Relaxed structures: I-42d MgGeP2(001) on C2/c V2Se9(110)

2 cells of MgGeP2(001) on 1 of V2Se9(110), with [110] along [001]; the film is strained by +4.0% and −2.9% in the plane and −0.4% along its normal. The learned potential PET-MAD placed the film on the substrate, for up to three pairs of terminations. DFT then relaxed up to 6 Å on each side of the interface, with the rest of the substrate held and the rest of the film rigid, and the same atoms of each slab alone.

The interface (14 Ge, 14 Mg, 28 P, 54 Se and 12 V atoms), relaxed in r2SCAN+rVV10:
122
Lattice="8.1498 0 0 -0.5548 8.178 0 0 0 57.6" pbc="T T F"
Se 5.01 5.797 7.269
Se 3.109 3.157 8.111
Se 7.029 5.812 8.375
V 5.429 4.095 8.932
Se 5.545 1.676 9.264
Se 1.713 4.207 9.685
Se 1.178 0.809 9.821
Se 2.638 7.87 9.849
Se 7.366 3.017 10.077
V 3.165 2.186 10.453
Se 4.413 4.621 10.888
Se 0.354 6.111 11.945
Se 6.149 7.09 11.955
V 2.14 0.204 12.064
Se 4.249 1.508 12.603
Se 2.251 2.63 12.757
Se 7.84 0.729 12.908
Se 2.791 6.322 12.914
Se 6.31 4.296 14.078
V 7.312 6.608 14.182
Se 1.61 7.539 14.547
Se 0.136 4.526 15.229
Se 5.24 7.455 15.326
Se 3.765 4.442 16.009
V 6.214 5.373 16.374
Se 7.215 7.684 16.477
Se 6.24 3.074 17.647
Se 2.585 5.659 17.641
Se 3.695 1.149 17.848
Se 1.72 2.322 17.868
V 3.792 3.599 18.498
Se 7.421 4.897 18.554
Se 5.003 5.891 18.609
Se 7.214 0.364 20.048
Se 0.928 7.548 19.993
V 2.694 1.662 20.104
Se 4.765 2.939 20.734
Se 2.79 4.113 20.754
Se 0.245 2.188 20.955
Se 3.346 7.78 20.961
Se 6.865 5.755 22.125
V -0.283 8.066 22.229
Se 2.72 0.819 22.594
Se 0.69 5.984 23.276
Se 6.35 0.736 23.373
Se 4.32 5.9 24.055
V 6.768 6.832 24.421
Se 0.175 0.965 24.524
Se 6.789 4.545 25.697
Se 3.128 7.109 25.672
Se 2.282 3.744 25.892
Se 4.263 2.6 25.982
V 4.34 5.068 26.538
Se -0.194 6.388 26.592
Se 5.588 7.339 26.646
Se 7.476 2.009 28.058
Se 2.156 0.815 28.231
V 3.137 3.18 28.179
Se 3.301 5.669 28.714
Se 0.649 3.778 28.801
Se 5.214 4.376 28.843
Se 4.365 1.039 29.004
V 0.728 1.634 30.101
Se 6.932 0.387 30.674
Se 2.852 3.08 31.018
Se 1.407 7.727 31.67
Mg 4.177 0.972 31.783
P 0.812 3.039 32.02
Ge 5.399 5.49 32.832
P 5.676 7.968 32.792
Mg 1.19 5.438 33.082
Ge 1.368 1.191 33.351
P 3.41 5.263 34.303
P 7.461 0.783 34.363
P 3.369 1.393 34.411
P 7.162 5.324 34.393
Mg 7.29 3.155 35.645
Ge 3.307 3.354 35.676
Mg 3.049 7.343 35.67
Ge 7.113 7.12 35.841
P 1.347 3.318 36.987
P 5.215 3.119 37.051
P 0.921 7.206 37.083
P 5.144 7.389 37.081
Mg 1.388 1.167 38.386
Ge 5.463 1.165 38.36
Ge 1.11 5.253 38.36
Mg 5.185 5.256 38.386
P 3.57 1.027 39.694
P 7.356 1.31 39.693
P 7.367 5.116 39.694
P 3.003 5.399 39.693
Mg 3.287 3.213 40.986
Ge 7.364 3.213 41.021
Ge 3.012 7.302 41.021
Mg 7.084 7.302 40.986
P 1.143 3.094 42.332
P 5.433 3.326 42.328
P 4.941 7.183 42.332
P 1.081 7.415 42.328
Ge 1.388 1.165 43.632
Ge 5.185 5.253 43.632
Mg 5.463 1.167 43.659
Mg 1.11 5.256 43.659
P 7.632 1.042 44.94
P 3.28 5.131 44.94
P 3.28 1.285 44.996
P 7.078 5.374 44.996
Ge 3.289 3.241 46.261
Mg 7.366 3.162 46.308
Mg 3.014 7.251 46.308
Ge 7.087 7.33 46.261
P 5.188 3.161 47.638
P 1.402 3.31 47.644
P 0.835 7.25 47.638
P 5.2 7.399 47.644
Ge 4.952 1.114 48.725
Ge 0.6 5.203 48.725
Mg 1.797 1.217 49.047
Mg 5.594 5.306 49.047
P 3.746 0.467 50.391
P 7.544 4.556 50.391

The strained slab of I-42d MgGeP2(001) alone (14 Ge, 14 Mg and 28 P atoms), relaxed in r2SCAN+rVV10:
56
Lattice="8.1498 0 0 -0.5548 8.178 0 0 0 32" pbc="T T F"
P 1.864 2.617 6.637
P 6.148 0.049 7.603
Mg 4.154 1.697 7.561
Ge 5.364 5.771 7.707
Mg 1.302 4.653 8.188
Ge 1.296 1.47 8.417
P 7.348 0.867 9.23
P 7.186 5.395 9.191
P 3.458 5.199 9.309
P 3.098 1.267 9.79
Mg 7.221 3.227 10.573
Ge 7.155 7.184 10.714
Ge 3.275 3.384 10.768
Mg 3.062 7.183 10.761
P 1.275 3.353 11.995
P 5.204 7.389 12.048
P 5.205 3.128 12.065
P 0.901 7.205 12.077
Mg 1.363 1.175 13.379
Ge 5.438 1.173 13.352
Ge 1.085 5.261 13.352
Mg 5.16 5.264 13.379
P 3.545 1.035 14.686
P 7.331 1.318 14.686
P 7.342 5.124 14.686
P 2.979 5.407 14.686
Mg 3.262 3.221 15.978
Ge 7.34 3.221 16.013
Ge 2.987 7.31 16.013
Mg 7.059 7.31 15.978
P 1.118 3.102 17.324
P 5.408 3.334 17.321
P 4.916 7.191 17.324
P 1.056 7.423 17.321
Ge 1.363 1.173 18.624
Ge 5.16 5.261 18.624
Mg 5.438 1.175 18.651
Mg 1.086 5.264 18.651
P 7.607 1.05 19.932
P 3.255 5.139 19.932
P 3.256 1.293 19.989
P 7.053 5.382 19.989
Ge 3.264 3.249 21.253
Mg 7.341 3.17 21.3
Mg 2.989 7.259 21.3
Ge 7.062 7.338 21.253
P 5.163 3.169 22.631
P 1.378 3.318 22.637
P 0.811 7.258 22.631
P 5.175 7.407 22.637
Ge 4.927 1.122 23.718
Ge 0.575 5.211 23.718
Mg 1.772 1.225 24.039
Mg 5.569 5.314 24.039
P 3.722 0.475 25.384
P 7.519 4.564 25.384
